Relaxed point defects in CuAl5O9 (P321)

Each is one defect in a periodic cell, named by the atoms that it adds and removes. Nearby atoms may have rearranged, and its site needn't be the most stable one. Unless it was free, the lattice is the bulk crystal's, which may come from another functional.

One O vacancy (Al40Cu8O71, net moment 14 μB), relaxed in r2SCAN:
119
Lattice="-9.5819 0 0 4.7909 -8.2981 0 -14.3728 8.2981 13.0698" pbc="T T T"
O 1.638 -5.489 -0.001
O -5.644 -4.161 0.008
O -7.93 -2.811 0.011
O -3.153 -2.809 0.001
O -5.599 -1.329 0.009
O -0.709 -1.312 0.016
O -3.261 0 0
Al -4.772 -5.573 0.893
Al -0.004 -5.537 0.897
Al -2.35 -1.361 0.909
Al -7.086 -1.576 1.048
Cu -7.176 -4.217 1.329
Cu -2.388 -4.151 1.319
Cu -9.534 -0.037 1.318
Cu -4.786 -0.017 1.317
O -3.992 -6.776 2.182
O 0.753 -6.755 2.203
O -6.209 -5.631 2.208
O -1.429 -5.596 2.204
O -4.113 -4.292 2.209
O 0.67 -4.28 2.208
O -1.629 -2.607 2.209
O -8.57 -1.477 2.207
O -3.861 -1.479 2.197
O -6.543 -0.145 2.157
O -1.801 -0.142 2.239
O -6.397 -2.688 2.28
Al -9.583 -2.775 3.047
Al -11.985 1.348 3.043
Al -7.184 1.368 3.037
Al -4.763 -2.806 3.074
Al -4.784 -5.56 3.541
Al 0 -5.543 3.546
Al -2.402 -1.371 3.537
Al -7.193 -1.403 3.601
O -5.514 -4.058 4.392
O -10.319 -4.045 4.374
O -8.117 -2.786 4.39
O -3.321 -2.774 4.375
O -10.306 -1.503 4.371
O -5.525 -1.501 4.384
O -12.729 0.107 4.398
O -7.923 0.104 4.376
O -10.509 1.364 4.375
O -5.724 1.36 4.36
O -12.706 2.646 4.371
O -7.913 2.643 4.374
Al -7.181 -4.166 5.213
Al -2.395 -4.155 5.205
Al -9.587 -0.008 5.209
Al -4.795 -0.006 5.215
Al -9.583 -2.769 5.701
Al -4.791 -2.771 5.71
Al -11.982 1.376 5.696
Al -7.191 1.383 5.694
O -3.859 -4.147 6.535
O -11.247 -2.874 6.533
O -6.452 -2.879 6.542
O -8.849 -1.271 6.535
O -4.066 -1.275 6.539
O -11.049 0 6.535
O -6.263 0 6.535
O -13.648 1.275 6.531
O -8.849 1.271 6.534
O -11.247 2.874 6.537
O -6.452 2.879 6.528
O -13.441 4.147 6.534
Al -11.982 -1.376 7.373
Al -7.191 -1.383 7.375
Al -14.373 2.771 7.36
Al -9.583 2.769 7.369
Al -14.377 0.006 7.855
Al -9.587 0.008 7.861
Al -16.763 4.166 7.856
Al -11.977 4.155 7.865
O -12.706 -2.646 8.699
O -7.913 -2.643 8.696
O -10.509 -1.364 8.695
O -5.724 -1.36 8.71
O -12.729 -0.107 8.672
O -7.923 -0.104 8.694
O -15.107 1.501 8.685
O -10.306 1.503 8.699
O -12.903 2.774 8.695
O -8.117 2.786 8.68
O -10.319 4.045 8.696
O -15.096 4.058 8.678
Al -16.775 1.403 9.468
Al -11.984 1.371 9.532
Al -19.164 5.543 9.523
Al -14.366 5.56 9.529
Al -7.184 -1.368 10.033
Al -11.985 -1.348 10.027
Al -14.345 2.806 9.996
Al -9.583 2.775 10.023
O -11.383 0.142 10.831
O -15.979 2.688 10.79
O -16.125 0.145 10.912
O -18.152 1.477 10.863
O -13.443 1.479 10.873
O -11.211 2.607 10.861
O -18.493 4.28 10.862
O -13.695 4.292 10.861
O -20.593 5.596 10.865
O -15.791 5.631 10.862
O -18.41 6.755 10.867
O -13.574 6.776 10.888
Cu -16.758 4.217 11.74
Cu -14.368 0.017 11.753
Cu -9.534 0.037 11.751
Cu -11.97 4.151 11.75
Al -16.668 1.576 12.022
Al -11.932 1.361 12.161
Al -19.168 5.537 12.172
Al -14.354 5.573 12.177
O -19.873 1.312 13.054
O -15.18 1.329 13.061
O -17.512 2.811 13.058
O -15.226 4.161 13.062
